Relaxed structures from a DFT study of these cases:
- butanethiol adsorbed on hydroxylated rutile SnO2(110), with 4.7 terminal OH and 4.7 bridging OH per nm²
- the reaction OH* + BuSH → SBu* + H2O (BuSH = butanethiol) on hydroxylated rutile SnO2(110), with 4.7 terminal OH and 4.7 bridging OH per nm²

They can include metastable forms and reference structures, such as a clean host or a free molecule. Learned potentials proposed many of the starting structures, and made any amorphous part.

A slab (C4H34O108SSn48), relaxed in r2SCAN+rVV10 with the first 90 atoms held:
195
Lattice="11.7086 0 0 4.0184 10.9974 0 0 0 35" pbc="T T F"
H 0.828 0.143 6.003
H 3.453 1.976 6.006
H 6.062 3.806 6
H 8.692 5.643 6.003
H 11.317 7.475 6.007
H 13.927 9.304 6.001
O 2.922 1.295 6.444
O 5.537 3.125 6.444
O 8.164 4.962 6.444
O 10.786 6.794 6.445
O 13.402 8.622 6.445
O 4.319 10.459 6.444
H 6.565 1.755 6.693
H 9.187 3.588 6.692
H 11.807 5.422 6.694
H 2.718 7.256 6.695
H 5.341 9.089 6.694
H 7.963 10.921 6.693
O 7.095 1.01 7.107
O 9.716 2.843 7.107
O 12.337 4.676 7.109
O 3.249 6.51 7.108
O 5.871 8.343 7.108
O 8.492 10.176 7.108
O 9.669 0.12 8.24
O 12.29 1.953 8.241
O 3.202 3.786 8.242
O 5.824 5.618 8.24
O 8.445 7.452 8.241
O 11.066 9.284 8.242
Sn 2.659 1.777 8.392
Sn 5.279 3.61 8.392
Sn 7.901 5.443 8.391
Sn 10.522 7.275 8.392
Sn 13.143 9.109 8.392
Sn 4.056 10.942 8.392
Sn 8.5 1.793 8.464
Sn 11.122 3.626 8.466
Sn 2.034 5.459 8.466
Sn 4.655 7.292 8.465
Sn 7.277 9.125 8.466
Sn 9.898 10.958 8.466
O 4.719 1.633 8.638
O 7.339 3.466 8.635
O 9.961 5.299 8.638
O 12.582 7.132 8.638
O 3.494 8.965 8.635
O 6.116 10.798 8.637
O 7.262 0.776 9.745
O 9.883 2.609 9.745
O 12.504 4.442 9.746
O 3.417 6.274 9.746
O 6.038 8.107 9.745
O 8.659 9.94 9.746
O 11.658 0.071 10.449
O 2.571 1.904 10.45
O 5.192 3.738 10.449
O 7.813 5.57 10.449
O 10.434 7.403 10.45
O 13.056 9.236 10.45
Sn 1.314 0.911 11.747
O 5.114 1.058 11.712
Sn 3.936 2.744 11.747
O 7.735 2.891 11.712
Sn 6.556 4.577 11.747
O 10.356 4.724 11.713
Sn 9.178 6.41 11.747
O 12.977 6.557 11.713
Sn 11.799 8.243 11.747
O 3.89 8.39 11.713
Sn 14.42 10.076 11.748
O 6.511 10.223 11.714
Sn 7.173 0.904 11.802
Sn 9.794 2.737 11.802
Sn 12.415 4.57 11.802
Sn 3.328 6.403 11.802
Sn 5.949 8.236 11.802
Sn 8.57 10.069 11.802
O 9.226 0.759 11.857
O 11.847 2.592 11.857
O 2.76 4.425 11.858
O 5.381 6.258 11.858
O 8.002 8.091 11.858
O 10.623 9.924 11.857
O 2.657 1.782 13.054
O 5.278 3.615 13.054
O 7.899 5.448 13.054
O 10.52 7.28 13.054
O 13.141 9.114 13.054
O 4.054 10.947 13.054
O 7.122 0.978 13.847
O 9.742 2.81 13.847
O 12.366 4.644 13.847
O 3.279 6.475 13.85
O 5.9 8.307 13.85
O 8.518 10.14 13.848
O 9.641 0.166 15.04
O 12.262 1.997 15.042
O 3.175 3.832 15.042
O 5.797 5.662 15.044
O 8.418 7.497 15.043
O 11.041 9.33 15.042
Sn 11.694 0.02 15.102
Sn 2.606 1.853 15.1
Sn 5.227 3.685 15.099
Sn 11.087 3.679 15.15
Sn 7.849 5.519 15.097
Sn 10.471 7.353 15.099
Sn 13.093 9.185 15.102
Sn 5.844 0.012 15.152
O 4.666 1.699 15.19
Sn 8.465 1.846 15.154
O 7.287 3.532 15.19
O 9.909 5.365 15.19
Sn 13.709 5.514 15.158
O 12.53 7.198 15.188
Sn 4.622 7.345 15.157
O 3.443 9.031 15.192
Sn 7.24 9.178 15.161
O 6.063 10.864 15.188
O 9.832 2.684 16.45
O 12.452 4.512 16.449
O 7.21 0.849 16.451
O 3.367 6.352 16.458
O 5.985 8.177 16.458
O 8.614 10.014 16.452
O 11.6 0.147 17.159
O 2.517 1.984 17.155
O 5.136 3.815 17.157
O 7.762 5.646 17.152
O 10.383 7.482 17.153
O 13.008 9.313 17.158
O 12.916 6.617 18.243
O 6.461 10.29 18.224
O 5.066 1.126 18.271
O 7.681 2.954 18.255
O 10.305 4.786 18.272
O 3.844 8.452 18.29
Sn 1.282 0.959 18.434
Sn 3.899 2.795 18.438
Sn 6.522 4.629 18.425
Sn 9.147 6.461 18.428
Sn 11.767 8.295 18.434
Sn 14.388 10.125 18.448
Sn 7.123 0.978 18.507
Sn 9.744 2.807 18.504
Sn 12.365 4.642 18.504
Sn 3.272 6.478 18.519
Sn 5.9 8.315 18.521
Sn 8.516 10.144 18.508
O 9.198 0.801 18.662
O 11.819 2.636 18.664
O 2.732 4.465 18.656
O 5.355 6.303 18.685
O 7.981 8.129 18.657
O 10.595 9.969 18.669
O 2.689 1.741 19.792
O 5.311 3.586 19.799
O 7.932 5.402 19.789
O 10.55 7.241 19.792
O 13.17 9.068 19.796
O 4.088 10.911 19.796
H 3.223 0.988 20.198
H 5.842 2.838 20.208
H 8.467 4.645 20.186
H 11.086 6.496 20.198
H 13.697 8.311 20.206
H 4.625 10.171 20.219
O 5.725 8.895 20.446
O 6.878 1.479 20.457
O 9.452 3.281 20.452
O 12.122 5.141 20.455
O 2.931 6.918 20.457
O 8.215 10.608 20.453
H 2.333 6.253 20.831
H 7.585 9.963 20.815
H 6.378 0.795 20.924
H 8.893 2.603 20.862
H 11.634 4.456 20.933
H 5.465 8.18 21.065
H 5.624 5.626 21.579
H 7.781 7.125 21.766
H 9.993 6.102 22.186
H 7.949 4.686 22.458
S 5.604 6.519 22.585
C 7.408 6.748 22.72
H 10.295 3.705 22.881
C 8.171 5.507 23.15
C 9.675 5.758 23.176
H 7.523 7.547 23.457
C 10.476 4.527 23.577
H 11.547 4.734 23.587
H 9.892 6.583 23.864
H 7.822 5.183 24.135
H 10.195 4.183 24.576

A slab (C4H34O108SSn48), relaxed in r2SCAN+rVV10 with the first 90 atoms held:
195
Lattice="11.7086 0 0 4.0184 10.9974 0 0 0 35" pbc="T T F"
H 0.828 0.143 6.003
H 3.453 1.976 6.006
H 6.062 3.806 6
H 8.692 5.643 6.003
H 11.317 7.475 6.007
H 13.927 9.304 6.001
O 2.922 1.295 6.444
O 5.537 3.125 6.444
O 8.164 4.962 6.444
O 10.786 6.794 6.445
O 13.402 8.622 6.445
O 4.319 10.459 6.444
H 6.565 1.755 6.693
H 9.187 3.588 6.692
H 11.807 5.422 6.694
H 2.718 7.256 6.695
H 5.341 9.089 6.694
H 7.963 10.921 6.693
O 7.095 1.01 7.107
O 9.716 2.843 7.107
O 12.337 4.676 7.109
O 3.249 6.51 7.108
O 5.871 8.343 7.108
O 8.492 10.176 7.108
O 9.669 0.12 8.24
O 12.29 1.953 8.241
O 3.202 3.786 8.242
O 5.824 5.618 8.24
O 8.445 7.452 8.241
O 11.066 9.284 8.242
Sn 2.659 1.777 8.392
Sn 5.279 3.61 8.392
Sn 7.901 5.443 8.391
Sn 10.522 7.275 8.392
Sn 13.143 9.109 8.392
Sn 4.056 10.942 8.392
Sn 8.5 1.793 8.464
Sn 11.122 3.626 8.466
Sn 2.034 5.459 8.466
Sn 4.655 7.292 8.465
Sn 7.277 9.125 8.466
Sn 9.898 10.958 8.466
O 4.719 1.633 8.638
O 7.339 3.466 8.635
O 9.961 5.299 8.638
O 12.582 7.132 8.638
O 3.494 8.965 8.635
O 6.116 10.798 8.637
O 7.262 0.776 9.745
O 9.883 2.609 9.745
O 12.504 4.442 9.746
O 3.417 6.274 9.746
O 6.038 8.107 9.745
O 8.659 9.94 9.746
O 11.658 0.071 10.449
O 2.571 1.904 10.45
O 5.192 3.738 10.449
O 7.813 5.57 10.449
O 10.434 7.403 10.45
O 13.056 9.236 10.45
Sn 1.314 0.911 11.747
O 5.114 1.058 11.712
Sn 3.936 2.744 11.747
O 7.735 2.891 11.712
Sn 6.556 4.577 11.747
O 10.356 4.724 11.713
Sn 9.178 6.41 11.747
O 12.977 6.557 11.713
Sn 11.799 8.243 11.747
O 3.89 8.39 11.713
Sn 14.42 10.076 11.748
O 6.511 10.223 11.714
Sn 7.173 0.904 11.802
Sn 9.794 2.737 11.802
Sn 12.415 4.57 11.802
Sn 3.328 6.403 11.802
Sn 5.949 8.236 11.802
Sn 8.57 10.069 11.802
O 9.226 0.759 11.857
O 11.847 2.592 11.857
O 2.76 4.425 11.858
O 5.381 6.258 11.858
O 8.002 8.091 11.858
O 10.623 9.924 11.857
O 2.657 1.782 13.054
O 5.278 3.615 13.054
O 7.899 5.448 13.054
O 10.52 7.28 13.054
O 13.141 9.114 13.054
O 4.054 10.947 13.054
O 7.122 0.978 13.847
O 9.742 2.81 13.847
O 12.366 4.643 13.847
O 3.279 6.476 13.85
O 8.518 10.139 13.848
O 5.9 8.308 13.85
O 9.642 0.166 15.041
O 12.261 1.997 15.042
O 3.176 3.832 15.044
O 5.797 5.663 15.044
O 8.417 7.496 15.046
O 11.041 9.33 15.043
Sn 11.694 0.019 15.102
Sn 2.606 1.853 15.098
Sn 5.228 3.686 15.098
Sn 11.087 3.679 15.15
Sn 7.849 5.519 15.099
Sn 10.471 7.353 15.098
Sn 13.093 9.185 15.1
Sn 5.844 0.013 15.151
O 4.666 1.7 15.192
Sn 8.466 1.846 15.153
O 7.287 3.532 15.191
O 9.908 5.365 15.193
Sn 13.709 5.514 15.157
O 12.53 7.198 15.188
Sn 4.623 7.345 15.157
O 3.443 9.031 15.193
Sn 7.239 9.177 15.162
O 6.062 10.864 15.189
O 7.211 0.85 16.45
O 12.454 4.51 16.447
O 8.614 10.013 16.449
O 9.832 2.685 16.451
O 3.368 6.353 16.458
O 5.985 8.174 16.461
O 11.599 0.148 17.16
O 2.514 1.986 17.153
O 5.138 3.82 17.155
O 7.759 5.644 17.158
O 10.381 7.482 17.153
O 13.01 9.313 17.156
O 12.914 6.616 18.233
O 6.459 10.29 18.22
O 5.065 1.125 18.259
O 7.682 2.955 18.263
O 10.306 4.786 18.269
O 3.847 8.455 18.297
Sn 1.282 0.958 18.434
Sn 3.899 2.794 18.43
Sn 6.52 4.629 18.433
Sn 9.147 6.46 18.43
Sn 11.765 8.296 18.431
Sn 14.386 10.126 18.448
Sn 7.122 0.978 18.505
Sn 9.744 2.808 18.506
Sn 12.366 4.641 18.5
Sn 3.269 6.482 18.515
Sn 5.902 8.314 18.528
Sn 8.516 10.143 18.503
O 7.982 8.128 18.65
O 9.198 0.803 18.666
O 11.821 2.635 18.666
O 2.734 4.467 18.66
O 5.351 6.303 18.703
O 10.595 9.97 18.662
O 2.691 1.74 19.791
O 5.308 3.573 19.792
O 7.94 5.393 19.797
O 10.548 7.244 19.791
O 13.165 9.074 19.792
O 4.085 10.914 19.799
H 3.228 0.989 20.196
H 5.837 2.82 20.199
H 8.48 4.632 20.187
H 11.079 6.502 20.207
H 13.691 8.311 20.199
H 4.613 10.182 20.236
O 2.89 6.931 20.448
O 5.746 8.906 20.448
O 8.227 10.614 20.445
O 6.863 1.469 20.457
O 9.47 3.298 20.454
O 12.131 5.138 20.453
H 13.979 6.272 20.801
H 7.603 9.969 20.818
H 6.366 0.774 20.912
H 8.937 2.619 20.892
H 11.635 4.451 20.921
H 5.662 8.195 21.115
H 4.474 5.546 21.592
H 7.007 6.044 21.776
H 3.401 3.386 21.887
H 4.708 1.342 22.519
H 5.861 3.635 22.46
C 4.831 5.512 22.619
S 6.275 6.616 22.749
C 3.782 3.263 22.907
H 3.05 1.225 23.094
C 5.062 4.081 23.064
C 3.981 1.784 23.204
H 4.069 5.993 23.237
H 3.012 3.675 23.569
H 5.406 4.056 24.103
H 4.347 1.63 24.221

A slab (C4H34O108SSn48), relaxed in r2SCAN+rVV10 with the first 90 atoms held:
195
Lattice="11.7086 0 0 4.0184 10.9974 0 0 0 35" pbc="T T F"
H 0.828 0.143 6.003
H 3.453 1.976 6.006
H 6.062 3.806 6
H 8.692 5.643 6.003
H 11.317 7.475 6.007
H 13.927 9.304 6.001
O 2.922 1.295 6.444
O 5.537 3.125 6.444
O 8.164 4.962 6.444
O 10.786 6.794 6.445
O 13.402 8.622 6.445
O 4.319 10.459 6.444
H 6.565 1.755 6.693
H 9.187 3.588 6.692
H 11.807 5.422 6.694
H 2.718 7.256 6.695
H 5.341 9.089 6.694
H 7.963 10.921 6.693
O 7.095 1.01 7.107
O 9.716 2.843 7.107
O 12.337 4.676 7.109
O 3.249 6.51 7.108
O 5.871 8.343 7.108
O 8.492 10.176 7.108
O 9.669 0.12 8.24
O 12.29 1.953 8.241
O 3.202 3.786 8.242
O 5.824 5.618 8.24
O 8.445 7.452 8.241
O 11.066 9.284 8.242
Sn 2.659 1.777 8.392
Sn 5.279 3.61 8.392
Sn 7.901 5.443 8.391
Sn 10.522 7.275 8.392
Sn 13.143 9.109 8.392
Sn 4.056 10.942 8.392
Sn 8.5 1.793 8.464
Sn 11.122 3.626 8.466
Sn 2.034 5.459 8.466
Sn 4.655 7.292 8.465
Sn 7.277 9.125 8.466
Sn 9.898 10.958 8.466
O 4.719 1.633 8.638
O 7.339 3.466 8.635
O 9.961 5.299 8.638
O 12.582 7.132 8.638
O 3.494 8.965 8.635
O 6.116 10.798 8.637
O 7.262 0.776 9.745
O 9.883 2.609 9.745
O 12.504 4.442 9.746
O 3.417 6.274 9.746
O 6.038 8.107 9.745
O 8.659 9.94 9.746
O 11.658 0.071 10.449
O 2.571 1.904 10.45
O 5.192 3.738 10.449
O 7.813 5.57 10.449
O 10.434 7.403 10.45
O 13.056 9.236 10.45
Sn 1.314 0.911 11.747
O 5.114 1.058 11.712
Sn 3.936 2.744 11.747
O 7.735 2.891 11.712
Sn 6.556 4.577 11.747
O 10.356 4.724 11.713
Sn 9.178 6.41 11.747
O 12.977 6.557 11.713
Sn 11.799 8.243 11.747
O 3.89 8.39 11.713
Sn 14.42 10.076 11.748
O 6.511 10.223 11.714
Sn 7.173 0.904 11.802
Sn 9.794 2.737 11.802
Sn 12.415 4.57 11.802
Sn 3.328 6.403 11.802
Sn 5.949 8.236 11.802
Sn 8.57 10.069 11.802
O 9.226 0.759 11.857
O 11.847 2.592 11.857
O 2.76 4.425 11.858
O 5.381 6.258 11.858
O 8.002 8.091 11.858
O 10.623 9.924 11.857
O 2.657 1.782 13.054
O 5.278 3.615 13.054
O 7.899 5.448 13.054
O 10.52 7.28 13.054
O 13.141 9.114 13.054
O 4.054 10.947 13.054
O 7.12 0.978 13.847
O 9.745 2.811 13.848
O 12.366 4.642 13.85
O 3.278 6.474 13.85
O 5.897 8.306 13.848
O 8.519 10.143 13.847
O 9.64 0.165 15.042
O 12.263 1.999 15.042
O 3.175 3.829 15.043
O 5.796 5.664 15.044
O 8.42 7.497 15.042
O 11.038 9.33 15.04
Sn 11.693 0.021 15.1
Sn 2.606 1.852 15.098
Sn 5.228 3.686 15.097
Sn 7.85 5.52 15.098
Sn 10.472 7.352 15.102
Sn 13.091 9.184 15.102
Sn 5.844 0.013 15.156
O 4.665 1.699 15.192
Sn 8.465 1.846 15.151
O 7.287 3.533 15.191
Sn 11.088 3.681 15.158
O 9.909 5.366 15.19
Sn 13.709 5.512 15.158
O 12.53 7.198 15.193
Sn 4.618 7.345 15.16
O 3.441 9.031 15.187
Sn 7.242 9.178 15.152
O 6.063 10.864 15.191
O 9.831 2.681 16.449
O 5.994 8.18 16.45
O 7.211 0.85 16.451
O 12.456 4.518 16.459
O 3.365 6.343 16.458
O 8.608 10.012 16.453
O 11.603 0.154 17.153
O 2.513 1.984 17.155
O 5.138 3.813 17.153
O 7.761 5.65 17.152
O 10.386 7.482 17.16
O 12.996 9.313 17.158
O 10.299 4.785 18.249
O 3.839 8.459 18.214
O 5.062 1.12 18.261
O 7.681 2.952 18.263
O 12.931 6.619 18.289
O 6.463 10.291 18.263
Sn 1.277 0.962 18.437
Sn 3.901 2.793 18.424
Sn 6.523 4.627 18.426
Sn 9.145 6.46 18.434
Sn 11.767 8.292 18.449
Sn 14.386 10.125 18.433
Sn 7.123 0.975 18.508
Sn 9.743 2.81 18.503
Sn 12.362 4.644 18.52
Sn 3.278 6.486 18.521
Sn 5.892 8.314 18.504
Sn 8.519 10.14 18.511
O 9.197 0.804 18.663
O 11.818 2.633 18.657
O 2.738 4.471 18.69
O 5.359 6.298 18.656
O 7.971 8.133 18.674
O 10.595 9.967 18.667
O 2.689 1.75 19.793
O 5.309 3.569 19.793
O 7.929 5.399 19.784
O 10.548 7.235 19.798
O 13.174 9.08 19.795
O 4.085 10.906 19.789
H 3.217 1.004 20.21
H 5.847 2.813 20.188
H 8.462 4.651 20.196
H 11.075 6.482 20.211
H 13.714 8.34 20.219
H 4.622 10.151 20.192
O 3.102 7.091 20.44
O 5.59 8.794 20.445
O 6.844 1.466 20.457
O 9.481 3.3 20.454
O 12.045 5.088 20.461
O 8.267 10.633 20.461
H 4.972 8.145 20.82
H 6.306 0.786 20.887
H 8.971 2.613 20.905
H 11.469 4.416 20.857
H 7.764 9.946 20.922
H 2.899 6.385 21.087
H 3.16 4.007 21.325
H 5.535 5.889 21.432
H 7.743 7.277 21.588
S 3.02 4.599 22.521
H 7.524 4.942 22.544
C 5.565 5.83 22.525
H 5.238 3.686 22.625
C 7.768 7.084 22.662
H 5.073 6.734 22.903
C 4.788 4.61 22.992
C 7.016 5.801 22.998
H 8.813 7.027 22.972
H 7.314 7.941 23.165
H 4.787 4.556 24.083
H 7.041 5.633 24.08

A slab (C4H34O108SSn48), relaxed in r2SCAN+rVV10 with the first 90 atoms held:
195
Lattice="11.7086 0 0 4.0184 10.9974 0 0 0 35" pbc="T T F"
H 0.828 0.143 6.003
H 3.453 1.976 6.006
H 6.062 3.806 6
H 8.692 5.643 6.003
H 11.317 7.475 6.007
H 13.927 9.304 6.001
O 2.922 1.295 6.444
O 5.537 3.125 6.444
O 8.164 4.962 6.444
O 10.786 6.794 6.445
O 13.402 8.622 6.445
O 4.319 10.459 6.444
H 6.565 1.755 6.693
H 9.187 3.588 6.692
H 11.807 5.422 6.694
H 2.718 7.256 6.695
H 5.341 9.089 6.694
H 7.963 10.921 6.693
O 7.095 1.01 7.107
O 9.716 2.843 7.107
O 12.337 4.676 7.109
O 3.249 6.51 7.108
O 5.871 8.343 7.108
O 8.492 10.176 7.108
O 9.669 0.12 8.24
O 12.29 1.953 8.241
O 3.202 3.786 8.242
O 5.824 5.618 8.24
O 8.445 7.452 8.241
O 11.066 9.284 8.242
Sn 2.659 1.777 8.392
Sn 5.279 3.61 8.392
Sn 7.901 5.443 8.391
Sn 10.522 7.275 8.392
Sn 13.143 9.109 8.392
Sn 4.056 10.942 8.392
Sn 8.5 1.793 8.464
Sn 11.122 3.626 8.466
Sn 2.034 5.459 8.466
Sn 4.655 7.292 8.465
Sn 7.277 9.125 8.466
Sn 9.898 10.958 8.466
O 4.719 1.633 8.638
O 7.339 3.466 8.635
O 9.961 5.299 8.638
O 12.582 7.132 8.638
O 3.494 8.965 8.635
O 6.116 10.798 8.637
O 7.262 0.776 9.745
O 9.883 2.609 9.745
O 12.504 4.442 9.746
O 3.417 6.274 9.746
O 6.038 8.107 9.745
O 8.659 9.94 9.746
O 11.658 0.071 10.449
O 2.571 1.904 10.45
O 5.192 3.738 10.449
O 7.813 5.57 10.449
O 10.434 7.403 10.45
O 13.056 9.236 10.45
Sn 1.314 0.911 11.747
O 5.114 1.058 11.712
Sn 3.936 2.744 11.747
O 7.735 2.891 11.712
Sn 6.556 4.577 11.747
O 10.356 4.724 11.713
Sn 9.178 6.41 11.747
O 12.977 6.557 11.713
Sn 11.799 8.243 11.747
O 3.89 8.39 11.713
Sn 14.42 10.076 11.748
O 6.511 10.223 11.714
Sn 7.173 0.904 11.802
Sn 9.794 2.737 11.802
Sn 12.415 4.57 11.802
Sn 3.328 6.403 11.802
Sn 5.949 8.236 11.802
Sn 8.57 10.069 11.802
O 9.226 0.759 11.857
O 11.847 2.592 11.857
O 2.76 4.425 11.858
O 5.381 6.258 11.858
O 8.002 8.091 11.858
O 10.623 9.924 11.857
O 2.657 1.782 13.054
O 5.278 3.615 13.054
O 7.899 5.448 13.054
O 10.52 7.28 13.054
O 13.141 9.114 13.054
O 4.054 10.947 13.054
O 7.124 0.977 13.85
O 12.362 4.639 13.848
O 3.278 6.476 13.846
O 5.897 8.309 13.847
O 8.522 10.142 13.847
O 9.744 2.809 13.85
O 9.642 0.164 15.042
O 12.261 1.997 15.046
O 3.178 3.831 15.044
O 5.796 5.664 15.039
O 8.416 7.496 15.042
O 11.04 9.332 15.043
Sn 11.694 0.02 15.101
Sn 2.606 1.854 15.098
Sn 5.23 3.686 15.102
Sn 7.849 5.518 15.101
Sn 13.708 5.511 15.149
Sn 10.47 7.352 15.098
Sn 7.241 9.177 15.149
Sn 13.092 9.185 15.1
Sn 5.847 0.016 15.157
O 4.667 1.7 15.189
Sn 8.468 1.846 15.157
O 7.288 3.531 15.194
Sn 11.083 3.678 15.163
O 9.907 5.365 15.185
O 12.53 7.199 15.189
Sn 4.621 7.345 15.154
O 3.442 9.03 15.19
O 6.062 10.863 15.191
O 12.461 4.513 16.446
O 3.368 6.347 16.447
O 8.606 10.013 16.445
O 7.214 0.856 16.46
O 9.826 2.677 16.463
O 5.986 8.185 16.452
O 10.379 7.485 17.15
O 11.602 0.145 17.16
O 2.518 1.977 17.153
O 5.151 3.812 17.16
O 7.755 5.641 17.158
O 13.003 9.322 17.157
O 5.055 1.119 18.24
O 10.306 4.793 18.208
O 7.689 2.949 18.326
O 12.93 6.624 18.25
O 3.838 8.453 18.264
O 6.46 10.286 18.273
Sn 1.281 0.961 18.434
Sn 3.9 2.795 18.428
Sn 9.147 6.458 18.43
Sn 11.765 8.291 18.429
Sn 14.385 10.127 18.441
Sn 7.118 0.973 18.52
Sn 9.75 2.817 18.53
Sn 6.526 4.628 18.451
Sn 12.361 4.647 18.5
Sn 3.278 6.473 18.501
Sn 5.898 8.307 18.51
Sn 8.519 10.139 18.496
O 11.827 2.632 18.646
O 10.595 9.961 18.646
O 9.197 0.807 18.707
O 2.73 4.467 18.655
O 5.354 6.3 18.665
O 7.975 8.135 18.66
O 2.685 1.746 19.791
O 5.297 3.576 19.798
O 7.935 5.42 19.795
O 10.556 7.237 19.786
O 13.172 9.069 19.795
O 4.087 10.904 19.8
H 3.215 1.005 20.207
H 5.809 2.821 20.215
H 8.487 4.689 20.218
H 11.095 6.481 20.185
H 13.703 8.316 20.199
H 4.62 10.153 20.205
O 9.613 3.454 20.439
O 12.072 5.128 20.44
O 3.015 6.953 20.449
O 6.721 1.356 20.47
O 5.63 8.79 20.459
O 8.291 10.638 20.45
H 6.058 0.709 20.768
H 11.446 4.486 20.814
H 2.482 6.281 20.898
H 5.105 8.103 20.896
H 7.805 9.95 20.926
H 9.415 2.816 21.157
H 10.271 0.195 21.973
H 7.871 1.483 22.113
H 12.264 7.407 22.227
H 12.19 9.93 22.247
H 14.419 8.686 22.34
C 9.736 0.225 22.925
S 8.806 1.79 23.043
C 12.881 9.993 23.095
H 13.443 6.554 23.227
C 12.844 7.464 23.151
C 13.71 8.715 23.175
H 10.483 0.287 23.72
H 12.133 7.462 23.981
H 12.269 10.098 23.996
H 14.315 8.734 24.087

A slab (C4H34O108SSn48), relaxed in r2SCAN+rVV10 with the first 90 atoms held:
195
Lattice="11.7086 0 0 4.0184 10.9974 0 0 0 35" pbc="T T F"
H 0.828 0.143 6.003
H 3.453 1.976 6.006
H 6.062 3.806 6
H 8.692 5.643 6.003
H 11.317 7.475 6.007
H 13.927 9.304 6.001
O 2.922 1.295 6.444
O 5.537 3.125 6.444
O 8.164 4.962 6.444
O 10.786 6.794 6.445
O 13.402 8.622 6.445
O 4.319 10.459 6.444
H 6.565 1.755 6.693
H 9.187 3.588 6.692
H 11.807 5.422 6.694
H 2.718 7.256 6.695
H 5.341 9.089 6.694
H 7.963 10.921 6.693
O 7.095 1.01 7.107
O 9.716 2.843 7.107
O 12.337 4.676 7.109
O 3.249 6.51 7.108
O 5.871 8.343 7.108
O 8.492 10.176 7.108
O 9.669 0.12 8.24
O 12.29 1.953 8.241
O 3.202 3.786 8.242
O 5.824 5.618 8.24
O 8.445 7.452 8.241
O 11.066 9.284 8.242
Sn 2.659 1.777 8.392
Sn 5.279 3.61 8.392
Sn 7.901 5.443 8.391
Sn 10.522 7.275 8.392
Sn 13.143 9.109 8.392
Sn 4.056 10.942 8.392
Sn 8.5 1.793 8.464
Sn 11.122 3.626 8.466
Sn 2.034 5.459 8.466
Sn 4.655 7.292 8.465
Sn 7.277 9.125 8.466
Sn 9.898 10.958 8.466
O 4.719 1.633 8.638
O 7.339 3.466 8.635
O 9.961 5.299 8.638
O 12.582 7.132 8.638
O 3.494 8.965 8.635
O 6.116 10.798 8.637
O 7.262 0.776 9.745
O 9.883 2.609 9.745
O 12.504 4.442 9.746
O 3.417 6.274 9.746
O 6.038 8.107 9.745
O 8.659 9.94 9.746
O 11.658 0.071 10.449
O 2.571 1.904 10.45
O 5.192 3.738 10.449
O 7.813 5.57 10.449
O 10.434 7.403 10.45
O 13.056 9.236 10.45
Sn 1.314 0.911 11.747
O 5.114 1.058 11.712
Sn 3.936 2.744 11.747
O 7.735 2.891 11.712
Sn 6.556 4.577 11.747
O 10.356 4.724 11.713
Sn 9.178 6.41 11.747
O 12.977 6.557 11.713
Sn 11.799 8.243 11.747
O 3.89 8.39 11.713
Sn 14.42 10.076 11.748
O 6.511 10.223 11.714
Sn 7.173 0.904 11.802
Sn 9.794 2.737 11.802
Sn 12.415 4.57 11.802
Sn 3.328 6.403 11.802
Sn 5.949 8.236 11.802
Sn 8.57 10.069 11.802
O 9.226 0.759 11.857
O 11.847 2.592 11.857
O 2.76 4.425 11.858
O 5.381 6.258 11.858
O 8.002 8.091 11.858
O 10.623 9.924 11.857
O 2.657 1.782 13.054
O 5.278 3.615 13.054
O 7.899 5.448 13.054
O 10.52 7.28 13.054
O 13.141 9.114 13.054
O 4.054 10.947 13.054
O 7.123 0.977 13.849
O 9.743 2.808 13.849
O 12.365 4.642 13.848
O 3.278 6.475 13.849
O 5.899 8.308 13.848
O 8.521 10.141 13.849
O 9.641 0.165 15.045
O 12.262 1.998 15.042
O 3.175 3.831 15.043
O 5.797 5.665 15.043
O 8.418 7.497 15.044
O 11.039 9.329 15.046
Sn 11.694 0.02 15.099
Sn 2.607 1.853 15.096
Sn 5.229 3.686 15.097
Sn 7.85 5.519 15.1
Sn 10.471 7.352 15.101
Sn 13.091 9.184 15.1
Sn 5.845 0.014 15.157
O 4.666 1.7 15.192
Sn 8.465 1.846 15.159
O 7.288 3.533 15.19
Sn 11.086 3.679 15.154
O 9.909 5.365 15.19
Sn 13.708 5.512 15.155
O 12.53 7.198 15.191
Sn 4.621 7.345 15.155
O 3.442 9.03 15.192
Sn 7.242 9.178 15.155
O 6.063 10.864 15.19
O 7.21 0.851 16.457
O 9.833 2.684 16.455
O 12.451 4.518 16.453
O 3.365 6.35 16.454
O 5.985 8.183 16.454
O 8.608 10.015 16.454
O 2.517 1.979 17.149
O 11.607 0.145 17.154
O 5.142 3.816 17.15
O 7.763 5.649 17.157
O 10.383 7.478 17.158
O 13.004 9.309 17.158
O 5.065 1.118 18.265
O 7.685 2.955 18.263
O 10.306 4.786 18.271
O 12.928 6.62 18.271
O 3.838 8.451 18.274
O 6.46 10.284 18.262
Sn 1.281 0.96 18.43
Sn 3.905 2.79 18.421
Sn 6.526 4.627 18.433
Sn 9.145 6.46 18.44
Sn 11.765 8.293 18.438
Sn 14.386 10.126 18.435
Sn 7.122 0.979 18.519
Sn 9.744 2.809 18.515
Sn 12.364 4.644 18.508
Sn 3.279 6.472 18.511
Sn 5.898 8.309 18.512
Sn 8.521 10.14 18.512
O 9.201 0.8 18.658
O 11.824 2.635 18.667
O 2.732 4.462 18.661
O 5.357 6.302 18.665
O 7.976 8.133 18.665
O 10.597 9.965 18.667
O 2.698 1.734 19.779
O 5.29 3.596 19.777
O 7.927 5.409 19.797
O 10.55 7.244 19.797
O 13.173 9.076 19.797
O 4.082 10.914 19.79
H 3.23 0.983 20.19
H 8.458 4.664 20.211
H 11.082 6.499 20.21
H 13.703 8.335 20.213
H 4.611 10.173 20.211
H 5.804 2.883 20.253
O 6.886 1.472 20.462
O 9.483 3.287 20.463
O 12.112 5.131 20.46
O 3.024 6.933 20.468
O 5.64 8.799 20.461
O 8.244 10.63 20.458
H 6.377 0.799 20.934
H 8.932 2.618 20.895
H 11.589 4.452 20.91
H 2.457 6.269 20.888
H 5.107 8.126 20.907
H 7.711 9.951 20.897
H 3.006 3.986 21.389
H 0.953 2.48 21.532
H 5.018 5.253 22.222
H 1.273 0.158 22.409
H 3.195 1.795 22.494
C 3.04 3.933 22.478
C 1.103 2.309 22.603
H 11.333 0.719 22.696
C 2.566 2.568 22.949
H 2.402 4.72 22.888
C 0.671 0.892 22.954
S 4.76 4.209 23.028
H 12.18 3.034 23.13
H 0.797 0.693 24.02
H 2.706 2.48 24.033
